Relaxed structures from a DFT study of the aqueous cleavage of the Ti-N bond of Ti(NH2)3-NHTi(NH2)3 (a cluster model of a nitrogen-rich nitride of Ti) by HF with H3O⁺; 3 further explicit waters, its parts already together

They can include metastable forms and fragments. Learned potentials proposed many of the starting structures.

The reactants' complex (1 F, 23 H, 7 N, 4 O and 2 Ti atoms, charge +1, singlet), relaxed in B3LYP-D4 in a continuum of water:
37
pbc="F F F"
N -2.498 -0.02 1.381
Ti -1.408 0.991 -0.566
N -3.169 2.364 -0.514
N -2.982 -0.317 -1.552
N -0.24 -0.808 -0.468
Ti 1.67 -1.08 0.358
N 2.151 1.09 0.099
N 2.276 -1.069 -1.851
N 3.872 -1.066 0.724
F -0.259 0.794 3.142
O -0.498 2.013 0.733
O 1.764 -2.933 0.241
O -0.788 1.593 -1.998
O 1.14 -0.753 1.985
H -3.379 0.42 1.655
H -2.696 -1.021 1.306
H -3.665 2.41 -1.408
H -3.87 2.146 0.199
H -3.239 0.053 -2.471
H -3.849 -0.387 -1.013
H -0.239 -1.191 -1.416
H 2.49 1.385 -0.819
H 2.833 1.421 0.783
H 1.272 1.602 0.286
H 2.039 -1.968 -2.279
H 4.425 -0.569 0.021
H 4.086 -0.627 1.624
H -0.792 -1.475 0.08
H -2.843 3.314 -0.318
H -1.855 0.1 2.174
H -0.488 1.687 1.662
H 1.795 -0.351 -2.401
H 1.565 -3.462 1.029
H 4.238 -2.021 0.768
H -2.665 -1.276 -1.71
H 3.276 -0.929 -2.015
H 0.53 -0.06 2.549

The products' complex (1 F, 23 H, 7 N, 4 O and 2 Ti atoms, charge +1, singlet), relaxed in B3LYP-D4 in a continuum of water:
37
pbc="F F F"
N 1.837 -1.33 -0.202
Ti 0.324 -2.197 1.134
N -0.896 -2.614 2.933
N 0.663 -0.06 2.246
N 2.063 -2.666 2.513
Ti -0.165 2.082 -1.084
N 0.427 2.805 -3.146
N -2.495 2.718 -2.048
N -0.613 0.251 -2.303
F -0.155 3.904 -0.617
O -1.091 -1.358 0.244
O -1.243 1.386 0.352
O 0.302 -3.748 0.515
O 1.348 1.537 -0.636
H 2.805 -1.456 0.104
H 1.694 -0.315 -0.343
H -1.153 -1.777 3.463
H -1.775 -3.051 2.641
H 0.436 -0.052 3.242
H 1.616 0.301 2.169
H 2.917 -2.867 1.986
H 0.685 3.794 -3.107
H 1.241 2.303 -3.511
H -0.309 2.722 -3.851
H -2.475 3.118 -2.989
H -0.77 -0.529 -1.652
H -1.446 0.325 -2.891
H 2.304 -1.933 3.184
H -0.462 -3.26 3.598
H 1.771 -1.767 -1.124
H -1.224 -0.388 0.373
H -2.904 3.432 -1.441
H -2.177 1.644 0.384
H 0.161 -0.02 -2.913
H 0.052 0.631 1.796
H -3.164 1.944 -2.077
H 1.871 -3.51 3.06

An intermediate (1 F, 23 H, 7 N, 4 O and 2 Ti atoms, charge +1, singlet), relaxed in B3LYP-D4 in a continuum of water:
37
pbc="F F F"
N -1.484 -2.135 -2.726
Ti -0.448 -0.921 -1.162
N 0.503 -0.028 -3.188
N 1.256 -2.386 -1.501
N 1.022 0.276 -0.188
Ti 0.884 1.201 1.711
N 0.301 2.517 3.417
N -0.5 2.674 0.439
N -1.12 0.35 2.134
F 2.242 2.447 1.386
O -1.704 0.476 -1.36
O 0.812 -2.615 2.082
O -1.013 -1.829 0.133
O 1.635 -0.004 2.6
H -0.895 -2.796 -3.24
H -2.237 -2.686 -2.305
H 0.569 -0.694 -3.962
H -0.084 0.741 -3.521
H 1.715 -2.572 -0.605
H 1.987 -2.082 -2.148
H 1.239 1.032 -0.845
H -0.081 1.996 4.211
H -0.39 3.233 3.178
H 1.125 3.015 3.765
H -1.211 3.201 0.951
H -1.241 -0.483 1.541
H -1.196 0.037 3.104
H 1.886 -0.268 -0.122
H 1.442 0.36 -3.069
H -1.921 -1.533 -3.427
H -2.479 0.456 -0.78
H 0.071 3.365 -0.052
H 0.145 -2.417 1.386
H -1.917 0.965 1.957
H 0.929 -3.295 -1.84
H -0.993 2.128 -0.278
H 1.153 -1.723 2.321

An intermediate (1 F, 23 H, 7 N, 4 O and 2 Ti atoms, charge +1, singlet), relaxed in B3LYP-D4 in a continuum of water:
37
pbc="F F F"
N -2.267 0.929 -2.184
Ti -0.476 -0.338 -1.644
N 0.671 1.753 -2.093
N -0.484 -0.484 -3.872
N -0.663 0.549 0.266
Ti 0.537 0.299 2.006
N 1.085 -1.776 1.226
N 0.113 1.898 2.934
N 1.681 -0.538 3.739
F -0.946 -0.629 2.773
O 1.288 -1.043 -1.593
O -2.391 -2.371 1.165
O -1.376 -1.718 -1.325
O 2.055 0.912 1.198
H -2.958 0.379 -2.701
H -2.751 1.286 -1.356
H 1.223 1.736 -2.954
H 0.076 2.583 -2.154
H -1.373 -0.835 -4.239
H 0.235 -1.147 -4.175
H -1.613 0.342 0.589
H 1.906 -2.194 1.665
H 0.321 -2.447 1.329
H 1.287 -1.695 0.22
H -0.641 1.998 3.616
H 1.77 0.146 4.493
H 1.211 -1.356 4.135
H -0.649 1.565 0.138
H 1.334 1.936 -1.335
H -2.052 1.744 -2.765
H 2.044 -0.468 -1.785
H 0.684 2.744 2.92
H -1.915 -1.767 1.769
H 2.63 -0.831 3.493
H -0.293 0.395 -4.359
H 2.734 0.591 0.589
H -2.035 -2.15 0.271
